Relaxed structures from a DFT study of an adlayer of atomic Si on Cu(111)

They can include metastable forms and reference structures, such as a clean host or a free molecule. Learned potentials proposed many of the starting structures, and made any amorphous part.

A slab (Cu64Si), relaxed in rev-vdW-DF2 with the first 32 atoms held:
65
Lattice="10.2041 0 0 -5.102 8.837 0 0 0 22.5" pbc="T T F"
Cu 1.276 0.736 6
Cu 3.826 0.736 6
Cu 6.378 0.736 6
Cu 8.929 0.736 6
Cu 0 2.946 6
Cu 2.551 2.946 6
Cu 5.102 2.946 6
Cu 7.653 2.946 6
Cu -1.276 5.155 6
Cu 1.275 5.155 6
Cu 3.826 5.155 6
Cu 6.378 5.155 6
Cu -2.551 7.364 6
Cu 0 7.364 6
Cu 2.551 7.364 6
Cu 5.102 7.364 6
Cu 0 0 8.083
Cu 2.551 0 8.083
Cu 5.102 0 8.083
Cu 7.653 0 8.083
Cu -1.276 2.209 8.083
Cu 1.275 2.209 8.083
Cu 3.826 2.209 8.083
Cu 6.378 2.209 8.083
Cu -2.551 4.418 8.083
Cu 0 4.418 8.083
Cu 2.551 4.418 8.083
Cu 5.102 4.418 8.083
Cu -3.827 6.628 8.083
Cu -1.276 6.628 8.083
Cu 1.276 6.628 8.083
Cu 3.826 6.628 8.083
Cu -0.019 1.495 10.135
Cu 2.524 1.487 10.145
Cu 5.072 1.489 10.132
Cu 1.248 3.697 10.142
Cu 3.8 3.698 10.145
Cu 2.521 5.896 10.135
Cu 3.796 8.117 10.149
Cu 7.628 1.482 10.153
Cu -1.305 3.693 10.16
Cu 6.358 3.691 10.158
Cu -2.576 5.905 10.15
Cu -0.024 5.91 10.16
Cu 5.074 5.911 10.156
Cu -3.858 8.114 10.156
Cu -1.294 8.112 10.158
Cu 1.254 8.117 10.153
Cu 1.259 0.758 12.208
Cu 3.777 0.76 12.21
Cu 6.28 0.792 12.215
Cu 8.957 0.788 12.214
Cu -0.02 2.976 12.211
Cu 2.518 2.964 12.211
Cu 5.056 2.976 12.21
Cu 7.622 2.958 12.248
Cu -1.31 5.174 12.212
Cu 1.239 5.156 12.211
Cu 3.798 5.157 12.208
Cu 6.349 5.173 12.213
Cu 2.52 7.313 12.214
Cu -2.581 7.379 12.213
Cu -0.027 7.384 12.248
Cu 5.065 7.385 12.24
Si 7.61 0.025 13.911

A slab (Cu64Si), relaxed in rev-vdW-DF2 with the first 32 atoms held:
65
Lattice="10.2041 0 0 -5.102 8.837 0 0 0 22.5" pbc="T T F"
Cu 1.276 0.736 6
Cu 3.826 0.736 6
Cu 6.378 0.736 6
Cu 8.929 0.736 6
Cu 0 2.946 6
Cu 2.551 2.946 6
Cu 5.102 2.946 6
Cu 7.653 2.946 6
Cu -1.276 5.155 6
Cu 1.275 5.155 6
Cu 3.826 5.155 6
Cu 6.378 5.155 6
Cu -2.551 7.364 6
Cu 0 7.364 6
Cu 2.551 7.364 6
Cu 5.102 7.364 6
Cu 0 0 8.083
Cu 2.551 0 8.083
Cu 5.102 0 8.083
Cu 7.653 0 8.083
Cu -1.276 2.209 8.083
Cu 1.275 2.209 8.083
Cu 3.826 2.209 8.083
Cu 6.378 2.209 8.083
Cu -2.551 4.418 8.083
Cu 0 4.418 8.083
Cu 2.551 4.418 8.083
Cu 5.102 4.418 8.083
Cu -3.827 6.628 8.083
Cu -1.276 6.628 8.083
Cu 1.276 6.628 8.083
Cu 3.826 6.628 8.083
Cu -0.025 1.492 10.148
Cu 2.526 1.487 10.142
Cu 5.078 1.486 10.149
Cu 7.63 1.488 10.141
Cu 3.801 3.696 10.142
Cu 6.357 3.701 10.147
Cu 2.522 5.903 10.148
Cu -1.303 8.108 10.147
Cu 1.251 8.112 10.141
Cu 3.799 8.116 10.149
Cu -1.308 3.694 10.156
Cu 1.256 3.693 10.154
Cu -2.574 5.904 10.152
Cu -0.027 5.912 10.156
Cu 5.077 5.903 10.152
Cu -3.849 8.115 10.152
Cu 3.73 0.718 12.222
Cu 6.409 0.718 12.211
Cu 1.227 0.753 12.209
Cu 8.914 0.752 12.21
Cu -0.033 2.966 12.212
Cu 2.524 2.961 12.236
Cu 5.069 3.038 12.222
Cu 7.617 2.961 12.239
Cu -1.305 5.171 12.211
Cu 1.241 5.172 12.212
Cu 3.787 5.187 12.209
Cu 6.351 5.189 12.211
Cu -2.595 7.369 12.211
Cu -0.032 7.387 12.239
Cu 2.53 7.368 12.21
Cu 5.069 7.382 12.217
Si 5.082 1.483 13.912

A slab (Cu64Si), relaxed in rev-vdW-DF2 with the first 32 atoms held:
65
Lattice="10.2041 0 0 -5.102 8.837 0 0 0 22.5" pbc="T T F"
Cu 1.276 0.736 6
Cu 3.826 0.736 6
Cu 6.378 0.736 6
Cu 8.929 0.736 6
Cu 0 2.946 6
Cu 2.551 2.946 6
Cu 5.102 2.946 6
Cu 7.653 2.946 6
Cu -1.276 5.155 6
Cu 1.275 5.155 6
Cu 3.826 5.155 6
Cu 6.378 5.155 6
Cu -2.551 7.364 6
Cu 0 7.364 6
Cu 2.551 7.364 6
Cu 5.102 7.364 6
Cu 0 0 8.083
Cu 2.551 0 8.083
Cu 5.102 0 8.083
Cu 7.653 0 8.083
Cu -1.276 2.209 8.083
Cu 1.275 2.209 8.083
Cu 3.826 2.209 8.083
Cu 6.378 2.209 8.083
Cu -2.551 4.418 8.083
Cu 0 4.418 8.083
Cu 2.551 4.418 8.083
Cu 5.102 4.418 8.083
Cu -3.827 6.628 8.083
Cu -1.276 6.628 8.083
Cu 1.276 6.628 8.083
Cu 3.826 6.628 8.083
Cu -0.038 1.495 10.134
Cu 5.074 1.501 10.138
Cu 7.617 1.493 10.146
Cu -1.311 3.703 10.146
Cu 6.342 3.703 10.143
Cu -2.589 5.902 10.137
Cu 2.517 1.488 10.155
Cu 1.247 3.697 10.159
Cu 3.788 3.699 10.16
Cu -0.037 5.917 10.157
Cu 2.517 5.91 10.152
Cu 5.069 5.916 10.16
Cu -3.857 8.122 10.154
Cu -1.314 8.122 10.15
Cu 1.235 8.12 10.157
Cu 3.799 8.118 10.159
Cu 1.165 0.799 12.217
Cu 3.842 0.794 12.215
Cu 6.348 0.767 12.209
Cu 8.865 0.769 12.21
Cu -0.059 2.984 12.21
Cu 2.507 2.968 12.248
Cu 5.07 2.985 12.212
Cu 7.607 2.972 12.212
Cu -1.317 5.166 12.209
Cu 1.234 5.181 12.214
Cu 3.779 5.182 12.213
Cu 6.328 5.164 12.212
Cu -2.595 7.322 12.216
Cu -0.05 7.393 12.242
Cu 2.508 7.387 12.215
Cu 5.062 7.392 12.249
Si 2.494 0.033 13.914

A slab (Cu64Si4), relaxed in rev-vdW-DF2 with the first 32 atoms held:
68
Lattice="10.2041 0 0 -5.102 8.837 0 0 0 22.5" pbc="T T F"
Cu 1.276 0.736 6
Cu 3.826 0.736 6
Cu 6.378 0.736 6
Cu 8.929 0.736 6
Cu 0 2.946 6
Cu 2.551 2.946 6
Cu 5.102 2.946 6
Cu 7.653 2.946 6
Cu -1.276 5.155 6
Cu 1.275 5.155 6
Cu 3.826 5.155 6
Cu 6.378 5.155 6
Cu -2.551 7.364 6
Cu 0 7.364 6
Cu 2.551 7.364 6
Cu 5.102 7.364 6
Cu 0 0 8.083
Cu 2.551 0 8.083
Cu 5.102 0 8.083
Cu 7.653 0 8.083
Cu -1.276 2.209 8.083
Cu 1.275 2.209 8.083
Cu 3.826 2.209 8.083
Cu 6.378 2.209 8.083
Cu -2.551 4.418 8.083
Cu 0 4.418 8.083
Cu 2.551 4.418 8.083
Cu 5.102 4.418 8.083
Cu -3.827 6.628 8.083
Cu -1.276 6.628 8.083
Cu 1.276 6.628 8.083
Cu 3.826 6.628 8.083
Cu 2.514 1.494 10.147
Cu 5.08 1.504 10.117
Cu 7.629 1.494 10.142
Cu 6.342 3.705 10.149
Cu -2.589 5.911 10.149
Cu -0.03 5.902 10.142
Cu -1.313 8.104 10.117
Cu -0.022 1.486 10.164
Cu -1.305 3.699 10.15
Cu 1.253 3.695 10.164
Cu 3.786 3.694 10.175
Cu 2.514 5.926 10.178
Cu 5.069 5.911 10.158
Cu -3.857 8.13 10.175
Cu 1.244 8.119 10.162
Cu 3.778 8.115 10.178
Cu 3.812 0.745 12.112
Cu 6.376 0.814 12.194
Cu 8.904 0.766 12.217
Cu -0.054 2.977 12.219
Cu 7.617 2.997 12.209
Cu -1.338 5.16 12.209
Cu 1.237 5.162 12.217
Cu 3.777 5.198 12.226
Cu 6.317 5.19 12.213
Cu -0.068 7.327 12.194
Cu 5.04 7.385 12.225
Cu 1.228 0.77 12.298
Cu 2.498 2.97 12.297
Cu 5.068 3.018 12.252
Cu -2.631 7.356 12.252
Cu 2.49 7.4 12.347
Si 5.061 1.534 14.142
Si -1.351 8.105 14.142
Si 2.635 1.426 14.245
Si 1.102 8.2 14.192

A slab (Cu64Si4), relaxed in rev-vdW-DF2 with the first 32 atoms held:
68
Lattice="10.2041 0 0 -5.102 8.837 0 0 0 22.5" pbc="T T F"
Cu 1.276 0.736 6
Cu 3.826 0.736 6
Cu 6.378 0.736 6
Cu 8.929 0.736 6
Cu 0 2.946 6
Cu 2.551 2.946 6
Cu 5.102 2.946 6
Cu 7.653 2.946 6
Cu -1.276 5.155 6
Cu 1.275 5.155 6
Cu 3.826 5.155 6
Cu 6.378 5.155 6
Cu -2.551 7.364 6
Cu 0 7.364 6
Cu 2.551 7.364 6
Cu 5.102 7.364 6
Cu 0 0 8.083
Cu 2.551 0 8.083
Cu 5.102 0 8.083
Cu 7.653 0 8.083
Cu -1.276 2.209 8.083
Cu 1.275 2.209 8.083
Cu 3.826 2.209 8.083
Cu 6.378 2.209 8.083
Cu -2.551 4.418 8.083
Cu 0 4.418 8.083
Cu 2.551 4.418 8.083
Cu 5.102 4.418 8.083
Cu -3.827 6.628 8.083
Cu -1.276 6.628 8.083
Cu 1.276 6.628 8.083
Cu 3.826 6.628 8.083
Cu 5.061 1.493 10.147
Cu 7.636 1.503 10.109
Cu 3.786 8.114 10.142
Cu -0.026 1.503 10.155
Cu 2.528 1.486 10.17
Cu -1.293 3.706 10.162
Cu 1.229 3.695 10.171
Cu 3.79 3.698 10.154
Cu 6.34 3.687 10.153
Cu -2.581 5.903 10.166
Cu -0.03 5.929 10.172
Cu 2.511 5.907 10.151
Cu 5.064 5.905 10.155
Cu -3.862 8.121 10.162
Cu -1.303 8.12 10.169
Cu 1.246 8.119 10.153
Cu 6.37 0.809 12.117
Cu 8.931 0.715 12.187
Cu 1.245 0.757 12.222
Cu 2.488 2.975 12.224
Cu 7.615 3.06 12.204
Cu -1.3 5.219 12.218
Cu 1.219 5.172 12.213
Cu 3.766 5.176 12.219
Cu 6.323 5.201 12.226
Cu 2.515 7.342 12.245
Cu -2.601 7.386 12.229
Cu 5.069 7.367 12.218
Cu 3.765 0.757 12.297
Cu -0.049 2.963 12.339
Cu 5.016 3.008 12.258
Cu -0.042 7.412 12.299
Si 6.332 2.301 14.145
Si 2.454 8.816 14.133
Si 5.122 0.206 14.248
Si 8.779 2.119 14.18

A slab (Cu64Si4), relaxed in rev-vdW-DF2 with the first 32 atoms held:
68
Lattice="10.2041 0 0 -5.102 8.837 0 0 0 22.5" pbc="T T F"
Cu 1.276 0.736 6
Cu 3.826 0.736 6
Cu 6.378 0.736 6
Cu 8.929 0.736 6
Cu 0 2.946 6
Cu 2.551 2.946 6
Cu 5.102 2.946 6
Cu 7.653 2.946 6
Cu -1.276 5.155 6
Cu 1.275 5.155 6
Cu 3.826 5.155 6
Cu 6.378 5.155 6
Cu -2.551 7.364 6
Cu 0 7.364 6
Cu 2.551 7.364 6
Cu 5.102 7.364 6
Cu 0 0 8.083
Cu 2.551 0 8.083
Cu 5.102 0 8.083
Cu 7.653 0 8.083
Cu -1.276 2.209 8.083
Cu 1.275 2.209 8.083
Cu 3.826 2.209 8.083
Cu 6.378 2.209 8.083
Cu -2.551 4.418 8.083
Cu 0 4.418 8.083
Cu 2.551 4.418 8.083
Cu 5.102 4.418 8.083
Cu -3.827 6.628 8.083
Cu -1.276 6.628 8.083
Cu 1.276 6.628 8.083
Cu 3.826 6.628 8.083
Cu -0.035 1.484 10.149
Cu 2.517 1.473 10.125
Cu -1.318 3.7 10.134
Cu 1.249 3.711 10.131
Cu 3.791 3.694 10.14
Cu -2.581 5.905 10.148
Cu 2.505 5.915 10.129
Cu 5.069 1.512 10.174
Cu 7.629 1.484 10.174
Cu 6.341 3.691 10.163
Cu -0.024 5.901 10.169
Cu 5.072 5.909 10.153
Cu -3.87 8.109 10.173
Cu -1.313 8.117 10.154
Cu 1.244 8.122 10.154
Cu 3.807 8.114 10.193
Cu 1.243 0.72 12.242
Cu 3.801 0.748 12.223
Cu 6.324 0.768 12.23
Cu 2.49 2.893 12.163
Cu -0.087 3.016 12.166
Cu -1.309 5.199 12.231
Cu 3.695 5.223 12.157
Cu 6.404 5.162 12.214
Cu -2.579 7.392 12.223
Cu -0.045 7.402 12.229
Cu 2.48 7.421 12.219
Cu 8.864 0.76 12.297
Cu 5.056 2.987 12.323
Cu 7.608 2.96 12.257
Cu 1.206 5.205 12.294
Cu 5.055 7.364 12.334
Si -0.034 1.551 14.084
Si 1.181 3.627 14.149
Si 3.593 3.732 14.122
Si 5.094 5.569 14.073

A slab (Cu64Si4), relaxed in rev-vdW-DF2 with the first 32 atoms held:
68
Lattice="10.2041 0 0 -5.102 8.837 0 0 0 22.5" pbc="T T F"
Cu 1.276 0.736 6
Cu 3.826 0.736 6
Cu 6.378 0.736 6
Cu 8.929 0.736 6
Cu 0 2.946 6
Cu 2.551 2.946 6
Cu 5.102 2.946 6
Cu 7.653 2.946 6
Cu -1.276 5.155 6
Cu 1.275 5.155 6
Cu 3.826 5.155 6
Cu 6.378 5.155 6
Cu -2.551 7.364 6
Cu 0 7.364 6
Cu 2.551 7.364 6
Cu 5.102 7.364 6
Cu 0 0 8.083
Cu 2.551 0 8.083
Cu 5.102 0 8.083
Cu 7.653 0 8.083
Cu -1.276 2.209 8.083
Cu 1.275 2.209 8.083
Cu 3.826 2.209 8.083
Cu 6.378 2.209 8.083
Cu -2.551 4.418 8.083
Cu 0 4.418 8.083
Cu 2.551 4.418 8.083
Cu 5.102 4.418 8.083
Cu -3.827 6.628 8.083
Cu -1.276 6.628 8.083
Cu 1.276 6.628 8.083
Cu 3.826 6.628 8.083
Cu -0.03 1.487 10.145
Cu -1.309 3.7 10.137
Cu -0.032 5.91 10.122
Cu 2.531 5.917 10.131
Cu -3.846 8.117 10.144
Cu -1.302 8.131 10.149
Cu 3.804 8.116 10.145
Cu 2.526 1.5 10.205
Cu 5.064 1.49 10.168
Cu 7.614 1.492 10.156
Cu 1.241 3.696 10.154
Cu 3.781 3.695 10.176
Cu 6.336 3.703 10.165
Cu -2.583 5.897 10.155
Cu 5.079 5.902 10.168
Cu 1.237 8.112 10.152
Cu 1.211 0.759 12.215
Cu 6.333 0.779 12.23
Cu 8.87 0.751 12.209
Cu -0.092 2.91 12.23
Cu 7.58 2.948 12.222
Cu 5.035 2.972 12.226
Cu -1.305 5.114 12.212
Cu 3.79 5.181 12.236
Cu 1.292 5.251 12.179
Cu -2.624 7.409 12.206
Cu 0.003 7.414 12.222
Cu 2.539 7.421 12.204
Cu 5.05 7.39 12.215
Cu 3.784 0.784 12.306
Cu 2.484 3.002 12.322
Cu 6.31 5.158 12.29
Si 1.026 3.843 14.084
Si -2.603 5.918 14.129
Si -0.114 5.932 14.168
Si -1.3 8.077 14.166

A slab (Cu64Si6), relaxed in rev-vdW-DF2 with the first 32 atoms held:
70
Lattice="10.2041 0 0 -5.102 8.837 0 0 0 22.5" pbc="T T F"
Cu 1.276 0.736 6
Cu 3.826 0.736 6
Cu 6.378 0.736 6
Cu 8.929 0.736 6
Cu 0 2.946 6
Cu 2.551 2.946 6
Cu 5.102 2.946 6
Cu 7.653 2.946 6
Cu -1.276 5.155 6
Cu 1.275 5.155 6
Cu 3.826 5.155 6
Cu 6.378 5.155 6
Cu -2.551 7.364 6
Cu 0 7.364 6
Cu 2.551 7.364 6
Cu 5.102 7.364 6
Cu 0 0 8.083
Cu 2.551 0 8.083
Cu 5.102 0 8.083
Cu 7.653 0 8.083
Cu -1.276 2.209 8.083
Cu 1.275 2.209 8.083
Cu 3.826 2.209 8.083
Cu 6.378 2.209 8.083
Cu -2.551 4.418 8.083
Cu 0 4.418 8.083
Cu 2.551 4.418 8.083
Cu 5.102 4.418 8.083
Cu -3.827 6.628 8.083
Cu -1.276 6.628 8.083
Cu 1.276 6.628 8.083
Cu 3.826 6.628 8.083
Cu -0.034 1.492 10.133
Cu 1.252 3.696 10.137
Cu 2.517 5.911 10.132
Cu 3.803 8.115 10.137
Cu 2.524 1.497 10.165
Cu 5.087 1.482 10.181
Cu 7.611 1.49 10.157
Cu -1.312 3.71 10.157
Cu 3.793 3.694 10.165
Cu 6.346 3.7 10.152
Cu -2.566 5.9 10.181
Cu -0.042 5.909 10.157
Cu 5.075 5.915 10.165
Cu -3.86 8.112 10.165
Cu -1.307 8.119 10.152
Cu 1.24 8.129 10.157
Cu 1.25 0.752 12.223
Cu 3.771 0.766 12.228
Cu 8.916 0.762 12.179
Cu -0.028 2.944 12.179
Cu 5.049 2.979 12.228
Cu 1.263 5.181 12.179
Cu 3.801 5.17 12.222
Cu 6.322 5.184 12.228
Cu -2.604 7.398 12.228
Cu 2.523 7.363 12.179
Cu 2.54 2.953 12.302
Cu 7.575 2.991 12.257
Cu -0.078 7.409 12.257
Cu 5.091 7.371 12.302
Cu 6.278 0.794 12.363
Cu -1.375 5.213 12.363
Si 7.763 1.442 14.189
Si -1.194 3.601 14.189
Si 1.263 3.689 14.16
Si 0.11 5.861 14.189
Si 1.357 8.02 14.189
Si 3.814 8.108 14.16

A slab (Cu64Si6), relaxed in rev-vdW-DF2 with the first 32 atoms held:
70
Lattice="10.2041 0 0 -5.102 8.837 0 0 0 22.5" pbc="T T F"
Cu 1.276 0.736 6
Cu 3.826 0.736 6
Cu 6.378 0.736 6
Cu 8.929 0.736 6
Cu 0 2.946 6
Cu 2.551 2.946 6
Cu 5.102 2.946 6
Cu 7.653 2.946 6
Cu -1.276 5.155 6
Cu 1.275 5.155 6
Cu 3.826 5.155 6
Cu 6.378 5.155 6
Cu -2.551 7.364 6
Cu 0 7.364 6
Cu 2.551 7.364 6
Cu 5.102 7.364 6
Cu 0 0 8.083
Cu 2.551 0 8.083
Cu 5.102 0 8.083
Cu 7.653 0 8.083
Cu -1.276 2.209 8.083
Cu 1.275 2.209 8.083
Cu 3.826 2.209 8.083
Cu 6.378 2.209 8.083
Cu -2.551 4.418 8.083
Cu 0 4.418 8.083
Cu 2.551 4.418 8.083
Cu 5.102 4.418 8.083
Cu -3.827 6.628 8.083
Cu -1.276 6.628 8.083
Cu 1.276 6.628 8.083
Cu 3.826 6.628 8.083
Cu -0.034 1.492 10.133
Cu 5.072 1.487 10.15
Cu 7.618 1.493 10.133
Cu 3.787 3.705 10.138
Cu 6.35 3.701 10.15
Cu 3.793 8.12 10.133
Cu 2.511 1.488 10.153
Cu -1.308 3.717 10.154
Cu 1.23 3.706 10.152
Cu -2.576 5.917 10.206
Cu -0.049 5.92 10.207
Cu 2.508 5.919 10.152
Cu 5.069 5.918 10.153
Cu -3.851 8.115 10.156
Cu -1.311 8.11 10.206
Cu 1.229 8.111 10.154
Cu 1.263 0.788 12.229
Cu 3.773 0.775 12.223
Cu 6.283 0.79 12.23
Cu 8.869 0.771 12.19
Cu -0.019 3.004 12.221
Cu 2.518 2.991 12.204
Cu 5.025 2.99 12.204
Cu 7.559 3.001 12.23
Cu 1.224 5.185 12.227
Cu 3.771 5.161 12.204
Cu 6.317 5.182 12.223
Cu 5.052 7.349 12.229
Cu 2.491 7.351 12.221
Cu -1.336 5.181 12.339
Cu -2.611 7.399 12.341
Cu -0.053 7.404 12.339
Si -0.011 1.536 14.174
Si 7.559 1.527 14.185
Si 3.767 8.078 14.174
Si -1.321 3.606 14.275
Si -3.994 8.198 14.288
Si 1.318 8.178 14.275

A slab (Cu64Si6), relaxed in rev-vdW-DF2 with the first 32 atoms held:
70
Lattice="10.2041 0 0 -5.102 8.837 0 0 0 22.5" pbc="T T F"
Cu 1.276 0.736 6
Cu 3.826 0.736 6
Cu 6.378 0.736 6
Cu 8.929 0.736 6
Cu 0 2.946 6
Cu 2.551 2.946 6
Cu 5.102 2.946 6
Cu 7.653 2.946 6
Cu -1.276 5.155 6
Cu 1.275 5.155 6
Cu 3.826 5.155 6
Cu 6.378 5.155 6
Cu -2.551 7.364 6
Cu 0 7.364 6
Cu 2.551 7.364 6
Cu 5.102 7.364 6
Cu 0 0 8.083
Cu 2.551 0 8.083
Cu 5.102 0 8.083
Cu 7.653 0 8.083
Cu -1.276 2.209 8.083
Cu 1.275 2.209 8.083
Cu 3.826 2.209 8.083
Cu 6.378 2.209 8.083
Cu -2.551 4.418 8.083
Cu 0 4.418 8.083
Cu 2.551 4.418 8.083
Cu 5.102 4.418 8.083
Cu -3.827 6.628 8.083
Cu -1.276 6.628 8.083
Cu 1.276 6.628 8.083
Cu 3.826 6.628 8.083
Cu -3.845 8.132 10.139
Cu -1.295 8.126 10.142
Cu 1.257 8.132 10.139
Cu 3.807 8.126 10.142
Cu -0.012 1.485 10.172
Cu 2.521 1.482 10.175
Cu 5.09 1.485 10.172
Cu 7.623 1.482 10.175
Cu -1.297 3.693 10.155
Cu 1.254 3.704 10.156
Cu 3.805 3.693 10.155
Cu 6.356 3.704 10.156
Cu -2.575 5.911 10.163
Cu -0.017 5.91 10.163
Cu 2.527 5.911 10.163
Cu 5.085 5.91 10.163
Cu -0.037 2.995 12.213
Cu 2.523 2.993 12.216
Cu 5.065 2.995 12.213
Cu 7.625 2.993 12.216
Cu -1.304 5.159 12.236
Cu 3.798 5.159 12.236
Cu -2.561 7.375 12.203
Cu -0.049 7.37 12.186
Cu 2.541 7.375 12.203
Cu 5.053 7.37 12.186
Cu 1.24 0.827 12.337
Cu 3.792 0.811 12.264
Cu 6.342 0.827 12.336
Cu 8.894 0.811 12.264
Cu 1.249 5.143 12.291
Cu 6.351 5.143 12.291
Si 1.233 6.617 14.137
Si 6.335 6.617 14.137
Si -0.057 8.729 14.195
Si 5.045 8.728 14.195
Si -2.568 8.767 14.206
Si 2.534 8.767 14.206

A slab (Cu64Si6), relaxed in rev-vdW-DF2 with the first 32 atoms held:
70
Lattice="10.2041 0 0 -5.102 8.837 0 0 0 22.5" pbc="T T F"
Cu 1.276 0.736 6
Cu 3.826 0.736 6
Cu 6.378 0.736 6
Cu 8.929 0.736 6
Cu 0 2.946 6
Cu 2.551 2.946 6
Cu 5.102 2.946 6
Cu 7.653 2.946 6
Cu -1.276 5.155 6
Cu 1.275 5.155 6
Cu 3.826 5.155 6
Cu 6.378 5.155 6
Cu -2.551 7.364 6
Cu 0 7.364 6
Cu 2.551 7.364 6
Cu 5.102 7.364 6
Cu 0 0 8.083
Cu 2.551 0 8.083
Cu 5.102 0 8.083
Cu 7.653 0 8.083
Cu -1.276 2.209 8.083
Cu 1.275 2.209 8.083
Cu 3.826 2.209 8.083
Cu 6.378 2.209 8.083
Cu -2.551 4.418 8.083
Cu 0 4.418 8.083
Cu 2.551 4.418 8.083
Cu 5.102 4.418 8.083
Cu -3.827 6.628 8.083
Cu -1.276 6.628 8.083
Cu 1.276 6.628 8.083
Cu 3.826 6.628 8.083
Cu -0.029 1.468 10.127
Cu 7.627 1.493 10.137
Cu -1.328 3.712 10.137
Cu 1.268 3.707 10.127
Cu 2.528 5.895 10.102
Cu 1.221 8.115 10.124
Cu 3.826 8.11 10.117
Cu 2.499 1.483 10.194
Cu 5.056 1.489 10.152
Cu 3.8 3.678 10.161
Cu 6.346 3.687 10.191
Cu -2.566 5.901 10.193
Cu -0.029 5.913 10.197
Cu 5.083 5.907 10.156
Cu -3.871 8.113 10.218
Cu -1.303 8.105 10.184
Cu -0.028 2.974 12.074
Cu 2.517 7.399 12.065
Cu 8.88 0.714 12.199
Cu 3.758 0.752 12.244
Cu 6.299 0.801 12.191
Cu 3.837 5.139 12.186
Cu 1.277 5.228 12.225
Cu 6.375 5.18 12.241
Cu 1.191 0.738 12.343
Cu 2.529 2.928 12.303
Cu 5.06 2.965 12.299
Cu 7.608 3 12.308
Cu -1.265 5.197 12.348
Cu -2.586 7.382 12.261
Cu 5.073 7.331 12.383
Cu -0.044 7.444 12.366
Si -0.268 1.766 14.137
Si 0.192 4.163 14.145
Si 3.452 6.605 14.12
Si 1.514 8.132 14.139
Si 7.524 1.523 14.17
Si 2.621 4.357 14.189

A slab (Cu64Si8), relaxed in rev-vdW-DF2 with the first 32 atoms held:
72
Lattice="10.2041 0 0 -5.102 8.837 0 0 0 22.5" pbc="T T F"
Cu 1.276 0.736 6
Cu 3.826 0.736 6
Cu 6.378 0.736 6
Cu 8.929 0.736 6
Cu 0 2.946 6
Cu 2.551 2.946 6
Cu 5.102 2.946 6
Cu 7.653 2.946 6
Cu -1.276 5.155 6
Cu 1.275 5.155 6
Cu 3.826 5.155 6
Cu 6.378 5.155 6
Cu -2.551 7.364 6
Cu 0 7.364 6
Cu 2.551 7.364 6
Cu 5.102 7.364 6
Cu 0 0 8.083
Cu 2.551 0 8.083
Cu 5.102 0 8.083
Cu 7.653 0 8.083
Cu -1.276 2.209 8.083
Cu 1.275 2.209 8.083
Cu 3.826 2.209 8.083
Cu 6.378 2.209 8.083
Cu -2.551 4.418 8.083
Cu 0 4.418 8.083
Cu 2.551 4.418 8.083
Cu 5.102 4.418 8.083
Cu -3.827 6.628 8.083
Cu -1.276 6.628 8.083
Cu 1.276 6.628 8.083
Cu 3.826 6.628 8.083
Cu 5.069 1.482 10.124
Cu 7.624 1.477 10.123
Cu -1.267 3.73 10.131
Cu 3.778 3.708 10.12
Cu 6.357 3.723 10.107
Cu 2.503 5.912 10.146
Cu -0.044 1.48 10.153
Cu 2.521 1.495 10.18
Cu 1.249 3.693 10.181
Cu -2.559 5.901 10.215
Cu -0.026 5.925 10.225
Cu 5.075 5.902 10.18
Cu -3.875 8.092 10.181
Cu -1.315 8.122 10.176
Cu 1.222 8.123 10.156
Cu 3.797 8.113 10.166
Cu 5.081 3.018 12.095
Cu 7.64 2.999 12.076
Cu 1.218 0.71 12.206
Cu 6.322 0.821 12.233
Cu -0.031 2.889 12.244
Cu 3.763 5.159 12.21
Cu 2.427 7.398 12.198
Cu 8.885 0.733 12.272
Cu 3.754 0.787 12.298
Cu 2.505 2.938 12.311
Cu 1.229 5.179 12.302
Cu 6.369 5.221 12.32
Cu -2.609 7.401 12.253
Cu -0.108 7.417 12.34
Cu 5.042 7.352 12.337
Cu -1.289 5.192 12.404
Si 6.504 3.638 14.086
Si 8.568 2.271 14.192
Si 4.304 2.462 14.237
Si 3.579 6.559 14.168
Si 5.022 0.075 14.272
Si 0.081 4.192 14.251
Si 2.554 4.288 14.349
Si 2.386 8.778 14.256

A slab (Cu64Si8), relaxed in rev-vdW-DF2 with the first 32 atoms held:
72
Lattice="10.2041 0 0 -5.102 8.837 0 0 0 22.5" pbc="T T F"
Cu 1.276 0.736 6
Cu 3.826 0.736 6
Cu 6.378 0.736 6
Cu 8.929 0.736 6
Cu 0 2.946 6
Cu 2.551 2.946 6
Cu 5.102 2.946 6
Cu 7.653 2.946 6
Cu -1.276 5.155 6
Cu 1.275 5.155 6
Cu 3.826 5.155 6
Cu 6.378 5.155 6
Cu -2.551 7.364 6
Cu 0 7.364 6
Cu 2.551 7.364 6
Cu 5.102 7.364 6
Cu 0 0 8.083
Cu 2.551 0 8.083
Cu 5.102 0 8.083
Cu 7.653 0 8.083
Cu -1.276 2.209 8.083
Cu 1.275 2.209 8.083
Cu 3.826 2.209 8.083
Cu 6.378 2.209 8.083
Cu -2.551 4.418 8.083
Cu 0 4.418 8.083
Cu 2.551 4.418 8.083
Cu 5.102 4.418 8.083
Cu -3.827 6.628 8.083
Cu -1.276 6.628 8.083
Cu 1.276 6.628 8.083
Cu 3.826 6.628 8.083
Cu 7.619 1.497 10.082
Cu 6.324 3.696 10.148
Cu 1.248 8.097 10.136
Cu 3.79 8.101 10.137
Cu 0 1.513 10.16
Cu 5.039 1.507 10.158
Cu -1.289 3.696 10.15
Cu 1.255 3.699 10.172
Cu 3.783 3.691 10.177
Cu -2.582 5.912 10.154
Cu -0.043 5.908 10.151
Cu 2.519 5.909 10.158
Cu 5.076 5.907 10.151
Cu -3.872 8.123 10.182
Cu -1.292 8.126 10.187
Cu 2.512 1.458 10.263
Cu 6.337 0.791 12.097
Cu 8.88 0.805 12.095
Cu 7.6 2.959 12.145
Cu -1.357 5.207 12.245
Cu 1.247 5.177 12.228
Cu 3.762 5.17 12.225
Cu 6.358 5.206 12.246
Cu -2.6 7.423 12.214
Cu 2.499 2.93 12.279
Cu -0.004 2.986 12.331
Cu 5.009 2.967 12.329
Cu -0.049 7.367 12.285
Cu 2.506 7.433 12.29
Cu 5.053 7.365 12.272
Cu 1.201 0.731 12.424
Cu 3.798 0.734 12.415
Si 7.61 1.462 14.128
Si 5.49 0.107 14.197
Si 9.708 0.065 14.183
Si 7.605 4.093 14.231
Si 5.077 4.533 14.192
Si -0.061 4.566 14.202
Si 1.254 6.63 14.333
Si 3.724 6.617 14.321
